Relaxed structures: amorphous Co56Si19B15Cr10

A learned potential made each cell by melting and quenching, and DFT then relaxed it at 0 K.

A cell of the glass, with its volume free (B15Co55Cr10Si19), relaxed in r2SCAN:
99
Lattice="10.0936 0 0 0 10.0936 0 0 0 10.0936" pbc="T T T"
Co 5.047 7.693 0.012
B 0.985 7.936 0.15
Si 6.386 4.57 0.228
B 0.229 2.343 0.278
Cr 0.71 0.04 0.505
Si 8.236 9.649 0.624
Cr 6.597 1.624 0.874
Co 3.864 2.443 0.851
Co 8.33 5.475 1.003
Co 4.345 5.216 1.1
Si 5.659 9.386 1.298
Cr 3.337 0.147 1.429
Co 9.287 7.743 1.439
Si 1.712 2.117 1.747
B 0.047 5.897 1.737
Co 9.189 1.465 1.813
Co 0.22 3.897 1.782
Co 2.022 6.059 1.774
Si 8.112 3.419 2.081
Cr 6.609 7.205 2.103
Co 1.517 8.485 2.104
Co 3.963 7.795 2.169
B 9.68 9.542 2.251
Si 5.05 3.065 2.491
Co 6.463 4.834 2.527
Co 7.482 9.712 2.672
Co 2.917 4.047 2.764
B 0.525 7.015 3.069
Co 0.993 0.51 3.32
Co 3.301 1.625 3.334
Co 8.796 5.954 3.321
Co 5.207 0.006 3.406
Si 4.248 5.822 3.38
Co 6.868 2.039 3.476
B 9.074 0.351 3.612
Si 0.836 5.068 3.712
Si 2.978 9.332 3.679
Co 1.315 2.887 4.045
Co 9.767 8.53 4.043
Co 2.368 6.973 4.121
B 5.012 1.93 4.311
Cr 9.097 2.25 4.424
Co 6.199 6.348 4.396
Si 7.477 4.165 4.455
Si 6.403 8.583 4.53
Co 5.23 4.006 4.569
B 2.069 1.108 4.869
Co 7.851 0.036 5.179
B 9.977 0.178 5.16
Co 4.274 8.199 5.234
Co 8.152 7.233 5.27
Co 9.402 4.591 5.449
Cr 4.054 0.478 5.548
Co 3.375 2.778 5.46
Co 2.129 4.785 5.574
Co 1.762 9.101 5.642
Cr 0.48 6.733 5.694
Co 4.275 5.949 5.839
Co 6.312 1.946 5.987
Si 0.578 2.937 6.162
B 2.583 7.045 6.207
Co 6.85 5.223 6.436
B 5.752 7.238 6.551
Co 9.614 8.739 6.567
Co 9.356 1.188 6.774
Co 1.958 1.287 6.829
Si 4.806 4.014 6.845
B 8.768 5.921 6.761
Co 5.729 9.426 6.959
Si 8.493 3.205 7.468
Co 4.437 1.796 7.603
Co 7.549 7.464 7.56
Si 7.89 9.673 7.581
Si 2.485 3.33 7.692
Co 3.95 7.662 7.719
Co 3.226 9.729 7.726
Cr 0.337 4.85 7.757
Co 2.652 5.595 7.777
B 9.618 6.889 7.893
Co 1.445 7.679 7.968
Si 0.736 10.025 8.138
Co 6.765 1.316 8.376
Co 6.445 3.51 8.351
Cr 5.44 5.855 8.418
B 5.838 8.054 8.356
Co 0.506 2.483 8.451
Co 8.138 5.327 8.63
Co 4.131 3.911 9.063
Co 9.379 8.466 9.118
Co 8.868 0.994 9.244
Co 4.836 0.201 9.446
Co 2.469 1.291 9.392
B 5.15 2.25 9.434
Co 0.361 6.131 9.82
Si 3.041 6.464 9.799
Si 7.397 7.191 9.817
Co 2.76 8.763 9.786
Co 8.595 3.288 9.907
Cr 1.959 4.04 10.083

A cell of the glass, with its volume free (B15Co57Cr10Si19), relaxed in r2SCAN:
101
Lattice="10.1244 0 0 0 10.1244 0 0 0 10.1244" pbc="T T T"
Cr 5.087 1.159 0.079
Co 3.66 3.304 0.081
Cr 10.068 6.584 0.066
Co 8.415 8.643 0.133
Co 4.313 8.301 0.222
Co 2.379 0.001 0.257
Co 5.877 4.181 0.251
Si 2.08 5.133 0.38
Si 9.583 2.721 0.723
B 6.993 0.214 0.846
Co 7.349 2.19 0.854
Si 5.661 6.416 0.873
Co 2.084 7.335 1.184
Co 7.93 6.413 1.572
Co 0.826 1.235 1.728
B 5.509 2.799 1.708
Cr 10.047 4.962 1.75
Co 6.422 8.582 1.747
Co 0.366 8.868 1.754
Cr 3.381 1.78 1.92
Co 8.574 0.261 2.035
Co 1.678 3.533 1.993
Si 7.708 4.061 1.97
Cr 4.042 4.573 2.005
Si 4.199 9.496 2.066
B 8.524 8.218 2.222
B 2.14 9.95 2.266
Co 4.213 7.157 2.397
Co 5.985 0.864 2.573
Co 9.391 2.708 2.934
Co 6.099 5.235 3.003
Si 2.155 5.884 3.022
Co 0.072 6.891 3.254
Co 2.439 8.447 3.528
B 7.209 9.447 3.531
B 1.196 2.248 3.577
Co 5.056 2.938 3.674
Co 7.285 7.349 3.73
Co 0.902 0.251 3.8
Co 8.604 5.095 3.839
B 5.351 6.92 3.895
Cr 3.479 0.774 4.003
Si 2.941 3.407 3.977
Co 9.201 8.843 4.064
Co 5.252 8.922 4.145
Co 8.247 0.932 4.24
Co 0.86 4.277 4.221
Co 7.254 3.078 4.405
Co 3.947 5.664 4.464
B 6.91 5.202 4.863
B 0.924 8.508 4.962
Co 5.958 0.973 5.143
Si 9.501 2.664 5.155
Co 1.767 6.659 5.204
B 1.978 9.92 5.439
Si 3.684 7.868 5.51
Co 1.81 1.83 5.657
Si 10.024 5.591 5.709
Co 7.48 9.214 5.66
Co 5.437 4.319 5.762
Co 10.021 0.084 5.867
Cr 8.029 6.729 5.863
Cr 5.887 6.956 5.882
Si 4.202 2.296 5.996
Co 2.715 4.175 6.118
B 5.588 9.15 6.313
Co 3.791 10.118 6.34
B 6.266 2.629 6.501
Co 9.907 7.864 6.538
Co 7.962 1.502 6.621
Cr 7.882 4.13 6.625
Co 0.333 3.756 6.836
B 0.041 1.727 6.937
Co 2.051 8.551 6.982
Si 4.088 5.665 7.119
Co 5.677 0.953 7.607
Cr 1.383 6.168 7.667
Co 4.575 7.897 7.719
B 1.46 2.499 7.785
Co 7.24 8.218 7.785
Co 9.139 5.836 7.882
Co 9.152 9.767 7.893
Co 1.357 0.508 7.975
Co 4.941 3.56 8.042
Co 6.312 5.662 8
Co 3.351 1.875 8.224
Co 2.458 4.179 8.422
B 9.16 7.744 8.459
Co 9.348 2.233 8.643
Si 3.705 9.803 8.595
Si 6.985 2.771 8.715
Si 0.258 4.298 9.04
Co 7.493 0.581 9.064
Si 2.696 7.584 9.095
Co 0.716 8.512 9.139
Co 4.051 5.776 9.483
Si 7.682 6.578 9.471
Si 6.118 8.995 9.471
Co 8.31 4.393 9.84
Co 1.557 2.275 9.859
Si 10.026 0.334 9.982

A cell of the glass, with its volume free (B15Co55Cr10Si19), relaxed in r2SCAN:
99
Lattice="10.0438 0 0 0 10.0438 0 0 0 10.0438" pbc="T T T"
Co 6.944 9.108 0.035
Si 1.121 7.537 0.152
Co 4.754 1.392 0.333
Si 2.739 2.467 0.293
B 2.472 4.543 0.404
Si 6.979 1.368 0.837
Co 0.692 3.558 0.755
Cr 5.985 6.222 0.836
Si 4.655 8.914 0.776
Co 4.424 4.045 0.871
Co 8.525 5.479 1.008
Co 8.881 7.785 1.393
Co 1.356 5.781 1.515
Co 0.793 9.408 1.602
Co 8.578 0.148 1.706
Co 2.892 0.576 1.905
Si 0.504 1.685 1.919
B 7.027 4.554 1.888
Co 2.858 7.927 1.882
B 4.1 2.227 1.971
Co 8.499 2.903 2.063
Si 3.6 5.774 2.26
Co 5.681 0.243 2.352
Co 6.028 2.758 2.404
B 0.846 7.573 2.392
Co 2.458 3.431 2.599
B 9.731 6.286 2.708
Co 5.3 7.701 2.73
Si 0.24 4.226 2.915
Si 7.313 8.821 2.94
B 4.366 3.562 3.141
Co 5.548 5.124 3.151
Cr 7.577 6.407 3.191
Co 9.77 0.603 3.693
Si 7.448 1.411 3.679
Co 1.759 9.05 3.749
Si 7.49 4.03 3.825
Si 4.013 9.284 3.815
Co 4.06 1.688 3.858
Cr 1.8 6.318 3.943
Cr 9.512 8.03 3.987
Si 1.779 1.599 4.084
Co 9.263 2.882 4.576
Co 3.672 4.702 4.629
Co 9.354 5.444 4.603
Si 4.498 6.805 4.664
Co 5.827 0.213 4.884
Co 5.682 3.054 4.935
Co 6.701 7.91 4.932
Co 1.44 4.043 4.98
Co 8.197 9.687 5.305
Co 6.281 5.481 5.467
B 9.466 1.176 5.633
Co 2.641 8.017 5.715
Co 3.188 0.456 5.783
Co 0.718 9.582 5.798
Si 0.497 6.938 6.004
Co 7.437 1.788 6.155
Si 7.916 4.154 6.165
Co 1.289 2.004 6.253
Co 3.554 3.027 6.293
Co 8.276 6.674 6.292
Co 4.838 8.562 6.335
B 9.44 2.669 6.598
Si 5.173 1.278 6.719
Co 2.335 5.799 6.654
B 6.401 7.171 6.808
B 1.907 3.972 7.042
Co 9.995 4.723 7.018
Cr 4.64 5.858 7.134
Co 9.185 8.579 7.143
Co 5.793 3.591 7.411
Cr 6.872 9.44 7.373
Co 9.462 0.898 7.655
Si 1.639 0.122 7.782
Co 1.221 7.91 7.93
Si 3.387 7.813 7.973
Co 8.189 3.038 8.057
B 7.666 7.634 8.149
Cr 7.201 5.518 8.225
Co 3.265 1.629 8.258
Cr 0.882 2.841 8.455
Co 3.387 4.17 8.528
Co 4.7 9.738 8.539
Co 6.459 1.473 8.651
Co 9.35 6.728 8.833
Cr 5.632 7.375 8.796
B 8.061 0.357 8.978
Co 1.386 5.413 8.962
B 4.877 2.931 9.097
B 5.222 4.962 9.136
Si 9.281 4.435 9.295
Co 9.585 9.205 9.514
Co 2.657 9.174 9.727
Co 1.115 0.952 9.907
Co 8.972 1.92 9.908
B 7.683 7.138 9.869
Cr 6.797 3.623 10.025
Co 3.484 6.343 9.98

A cell of the glass, with its volume free (B15Co57Cr10Si19), relaxed in r2SCAN:
101
Lattice="10.1395 0 0 0 10.1395 0 0 0 10.1395" pbc="T T T"
Co 3.903 5.527 0.076
Co 8.631 6.927 0.064
Si 3.545 1.197 0.354
Co 1.574 9.98 0.465
Co 5.468 2.495 0.645
Co 2.611 7.68 0.846
Si 4.825 7.849 0.778
Co 5.499 10.119 0.841
Si 2.378 3.905 0.91
Co 7.699 3.194 1.116
Co 9.791 4.715 1.103
Co 9.617 1.212 1.176
Si 5.764 4.802 1.217
B 0.442 2.935 1.372
Co 0.306 7.878 1.503
Co 6.652 6.902 1.77
Co 8.164 9.104 1.846
Co 1.979 1.734 1.934
Si 1.781 6 2.096
B 8.638 7.106 2.216
Cr 3.352 9.57 2.25
Si 6.976 1.265 2.296
Co 3.778 4.916 2.491
Si 7.92 5.07 2.52
Co 4.691 1.27 2.762
B 1.981 7.985 2.828
Co 0.862 9.874 2.775
Co 1.25 3.965 2.937
Co 4.092 7.306 2.903
Co 5.853 9.108 2.944
Co 5.825 3.376 3.029
Cr 9.043 2.979 3.065
Co 9.974 5.985 3.249
Si 3.335 2.977 3.277
Co 8.913 0.606 3.508
Si 5.657 5.774 3.672
Co 9.458 8.274 3.748
Co 7.687 6.669 4.139
Co 2.521 0.848 4.297
Co 2.188 6.004 4.398
Si 7.518 9.204 4.537
Co 6.715 1.334 4.592
Si 0.366 1.741 4.637
Co 2.888 8.494 4.556
Co 7.298 4.158 4.674
Si 4.69 10.06 4.719
Co 5.601 7.826 4.944
Co 4.587 2.283 5.004
Cr 9.964 4.285 4.983
B 8.361 2.454 5.134
Co 2.043 3.144 5.116
Co 4.221 4.622 5.066
Co 0.569 9.522 5.188
Si 0.208 6.897 5.41
B 8.37 5.724 5.822
Co 8.77 0.611 5.98
Si 3.842 6.746 6.055
B 2.399 9.751 6.113
Co 6.295 5.806 6.157
Co 8.329 7.913 6.217
Co 3.431 1.267 6.609
B 7.373 1.861 6.636
Co 5.801 3.307 6.619
Co 4.176 8.963 6.643
Co 1.866 5.443 6.66
Co 1.881 7.928 6.737
Co 1.131 1.132 6.829
Cr 8.332 3.747 6.945
B 9.784 5.325 6.874
Co 5.661 0.842 7.029
Si 3.161 3.463 6.953
Co 0.701 3.316 7.108
Si 6.234 7.952 7.217
Co 9.967 9.322 7.434
Co 4.491 5.104 7.735
Co 8.021 6.081 7.853
Co 7.563 9.914 7.925
B 6.523 4.653 8.025
Co 0.046 6.977 7.958
B 8.461 8.014 8.319
Co 9.322 1.592 8.368
Co 2.838 10.074 8.382
Cr 3.507 7.311 8.555
Co 4.234 2.478 8.671
Cr 6.858 2.567 8.714
B 0.823 0.325 8.764
Co 2.32 4.539 8.829
Co 10.009 4.575 8.761
Co 5.227 9.086 8.814
B 5.516 0.932 9.133
Si 1.4 8.352 9.108
B 5.334 4.126 9.34
Cr 6.02 6.395 9.315
Cr 1.409 2.258 9.479
Si 7.934 4.726 9.677
Cr 9.38 9.356 9.795
Co 1.147 6.137 9.949
Si 7.045 8.574 10.047
Cr 7.574 0.901 10.132
B 9.297 2.905 10.059
B 3.557 9.248 10.093
